Relaxed crystal structures

LiTiIrSn (F-43m), relaxed in r2SCAN:
{"group": "F-43m", "cell": {"a": 6.275}, "sites": [["Ti", "4a", 0, 0, 0], ["Sn", "4b", 0.5, 0.5, 0.5], ["Ir", "4c", 0.25, 0.25, 0.25], ["Li", "4d", 0.75, 0.75, 0.75]]}

MgTiOsSn (F-43m), relaxed in r2SCAN:
{"group": "F-43m", "cell": {"a": 6.417}, "sites": [["Ti", "4a", 0, 0, 0], ["Sn", "4b", 0.5, 0.5, 0.5], ["Os", "4c", 0.25, 0.25, 0.25], ["Mg", "4d", 0.75, 0.75, 0.75]]}

LiTiPtGa (F-43m), relaxed in r2SCAN:
{"group": "F-43m", "cell": {"a": 6.095}, "sites": [["Ti", "4a", 0, 0, 0], ["Ga", "4b", 0.5, 0.5, 0.5], ["Pt", "4c", 0.25, 0.25, 0.25], ["Li", "4d", 0.75, 0.75, 0.75]]}

MgTiIrAl (F-43m), relaxed in r2SCAN:
{"group": "F-43m", "cell": {"a": 6.215}, "sites": [["Ti", "4a", 0, 0, 0], ["Al", "4b", 0.5, 0.5, 0.5], ["Ir", "4c", 0.25, 0.25, 0.25], ["Mg", "4d", 0.75, 0.75, 0.75]]}

LiTiPtGa (P4/nmm), relaxed in r2SCAN:
{"group": "P4/nmm", "origin": 2, "cell": {"a": 4.623, "c": 5.614}, "sites": [["Pt", "2a", 0.75, 0.25, 0], ["Li", "2b", 0.75, 0.25, 0.5], ["Ti", "2c", 0.25, 0.25, 0.2167], ["Ga", "2c", 0.25, 0.25, 0.7192]]}
